Relaxed structures: Fm-3m Ir(111) on Pm-3n Nb3Au(111)

7 cells of Ir(111) on 1 of Nb3Au(111), with [2-31] along [10-1]; the film is strained by +2.6% and +2.6% in the plane and −1.1% along its normal. The learned potential PET-MAD placed the film on the substrate, for up to three pairs of terminations. DFT then relaxed up to 6 Å on each side of the interface, with the rest of the substrate held and the rest of the film rigid, and the same atoms of each slab alone.

The interface (Au8Ir42Nb24), relaxed in r2SCAN+rVV10:
74
Lattice="7.3587 0 0 -3.6793 6.3728 0 0 0 38.4" pbc="T T F"
Au -0.007 4.253 7.485
Nb 1.726 0.169 8.164
Nb 6.346 1.427 8.166
Nb 2.949 4.786 8.165
Au 3.676 2.122 8.673
Nb 0.849 2.538 9.499
Nb -1.915 4.368 9.5
Nb 1.059 5.843 9.499
Au 0.002 0 10.431
Nb 2.783 0.534 10.93
Nb 5.501 2.143 10.931
Nb 2.748 3.698 10.933
Au -0.002 4.245 11.715
Nb 5.471 0 12.509
Nb 0.944 1.63 12.512
Nb 4.62 4.74 12.513
Au 3.679 2.124 13.218
Nb -0.956 2.603 13.951
Nb 1.903 4.241 13.951
Nb -0.945 5.899 13.953
Au 3.679 6.37 14.886
Nb 4.648 0.559 15.39
Nb 1.845 2.063 15.39
Nb 4.552 3.741 15.39
Au 0.001 4.249 15.946
Nb 1.642 0.098 17.457
Nb 6.446 1.368 17.457
Nb 2.954 4.894 17.458
Au 3.678 2.121 17.567
Nb 1.148 2.954 18.091
Nb -1.689 3.896 18.095
Nb 0.551 5.888 18.099
Ir 0.503 1.425 20.016
Ir -2.686 5.217 20.02
Ir 2.195 6.079 20.021
Ir 3.064 0.666 20.077
Ir 5.247 2.308 20.074
Ir 2.734 3.377 20.074
Ir 0.004 4.239 20.116
Ir 1.588 0.288 22.284
Ir 6.314 1.218 22.282
Ir 3.682 2.117 22.283
Ir 1.071 3.016 22.267
Ir -1.591 3.928 22.268
Ir 3.146 4.845 22.285
Ir 0.531 5.778 22.267
Ir -0.515 2.728 24.439
Ir 1.574 4.545 24.439
Ir -1.044 5.445 24.439
Ir 4.74 0.902 24.461
Ir 2.108 1.806 24.461
Ir 4.207 3.633 24.461
Ir -3.674 6.363 24.452
Ir 3.158 0.597 26.642
Ir 0.53 1.507 26.642
Ir 5.26 2.417 26.642
Ir 2.632 3.328 26.642
Ir 0.004 4.238 26.642
Ir -2.624 5.149 26.642
Ir 2.107 6.059 26.642
Ir 1.581 0.295 28.822
Ir 6.312 1.206 28.822
Ir 3.684 2.116 28.822
Ir 1.056 3.026 28.822
Ir -1.572 3.937 28.822
Ir 3.158 4.847 28.822
Ir 0.53 5.758 28.822
Ir 4.734 0.901 30.945
Ir 2.106 1.812 30.945
Ir -0.522 2.722 30.945
Ir 4.208 3.633 30.945
Ir 1.58 4.543 30.945
Ir -1.048 5.454 30.945
Ir 3.683 6.364 30.945

The strained slab of Fm-3m Ir(111) alone (Ir42), relaxed in r2SCAN+rVV10:
42
Lattice="7.3587 0 0 -3.6793 6.3728 0 0 0 24" pbc="T T F"
Ir 3.158 0.598 6.608
Ir 0.53 1.509 6.607
Ir 5.26 2.419 6.607
Ir 2.632 3.329 6.608
Ir 0.004 4.24 6.608
Ir -2.624 5.15 6.608
Ir 2.106 6.061 6.608
Ir 1.583 0.292 8.735
Ir 6.314 1.203 8.735
Ir 3.686 2.113 8.735
Ir 1.058 3.024 8.735
Ir -1.571 3.934 8.735
Ir 3.16 4.845 8.735
Ir 0.532 5.755 8.735
Ir 4.739 0.904 10.909
Ir 2.11 1.814 10.909
Ir -0.518 2.724 10.909
Ir 4.213 3.635 10.909
Ir 1.585 4.545 10.909
Ir -1.043 5.456 10.909
Ir -3.671 6.366 10.909
Ir 3.158 0.596 13.107
Ir 0.53 1.507 13.107
Ir 5.261 2.417 13.107
Ir 2.632 3.328 13.107
Ir 0.004 4.238 13.107
Ir -2.624 5.148 13.107
Ir 2.107 6.059 13.107
Ir 1.581 0.295 15.287
Ir 6.312 1.205 15.287
Ir 3.684 2.116 15.287
Ir 1.056 3.026 15.287
Ir -1.572 3.936 15.287
Ir 3.158 4.847 15.287
Ir 0.53 5.757 15.287
Ir 4.734 0.901 17.409
Ir 2.106 1.812 17.409
Ir -0.522 2.722 17.409
Ir 4.208 3.632 17.409
Ir 1.58 4.543 17.409
Ir -1.048 5.453 17.409
Ir 3.683 6.364 17.409

The interface (Au8Ir42Nb24), relaxed in r2SCAN+rVV10:
74
Lattice="7.3587 0 0 -3.6793 6.3728 0 0 0 38.4" pbc="T T F"
Nb 1.691 0.19 7.53
Nb 6.349 1.379 7.533
Nb 2.992 4.811 7.529
Au 3.678 2.122 7.938
Nb 0.806 2.604 8.755
Nb -1.835 4.37 8.756
Nb 1.026 5.776 8.755
Au -3.676 6.372 9.781
Nb 2.798 0.535 10.227
Nb 5.494 2.152 10.228
Nb 2.742 3.686 10.23
Au -0.002 4.245 11.034
Nb 5.463 0.003 11.822
Nb 0.951 1.636 11.825
Nb 4.62 4.73 11.827
Au 3.679 2.124 12.528
Nb -0.935 2.671 13.293
Nb 1.829 4.228 13.293
Nb -0.9 5.844 13.294
Au 0 0 14.044
Nb 4.588 0.548 14.83
Nb 1.863 2.124 14.834
Nb 4.586 3.696 14.83
Au 0 4.247 15.548
Nb -0.947 1.706 16.207
Nb 2.673 4.699 16.206
Nb -1.726 6.339 16.204
Au 3.68 2.123 17.198
Nb 1.04 2.768 17.877
Nb -1.799 4.085 17.877
Nb 0.765 5.887 17.876
Au -3.676 6.37 17.98
Ir 3.138 0.63 19.896
Ir 5.246 2.393 19.889
Ir 2.669 3.342 19.892
Ir 0.004 4.249 19.884
Ir 0.536 1.499 20.089
Ir -2.637 5.159 20.088
Ir 2.115 6.079 20.089
Ir 3.683 2.121 22.133
Ir 1.618 0.302 22.211
Ir 6.291 1.245 22.208
Ir 1.066 3.051 22.183
Ir -1.56 3.926 22.185
Ir 3.143 4.82 22.208
Ir 0.51 5.764 22.183
Ir 4.729 0.912 24.36
Ir 2.121 1.821 24.359
Ir -0.502 2.729 24.363
Ir 4.21 3.626 24.358
Ir 1.576 4.563 24.363
Ir -1.049 5.444 24.364
Ir -3.673 6.371 24.355
Ir 3.159 0.603 26.554
Ir 0.531 1.513 26.554
Ir 5.261 2.424 26.554
Ir 2.633 3.334 26.554
Ir 0.005 4.244 26.554
Ir -2.623 5.155 26.554
Ir 2.107 6.065 26.554
Ir 1.582 0.301 28.734
Ir 6.313 1.212 28.734
Ir 3.685 2.122 28.734
Ir 1.056 3.032 28.734
Ir -1.572 3.943 28.734
Ir 3.159 4.853 28.734
Ir 0.531 5.763 28.734
Ir 4.735 0.908 30.856
Ir 2.107 1.818 30.856
Ir -0.522 2.728 30.856
Ir 4.209 3.639 30.856
Ir 1.581 4.549 30.856
Ir -1.047 5.46 30.856
Ir -3.675 6.37 30.856
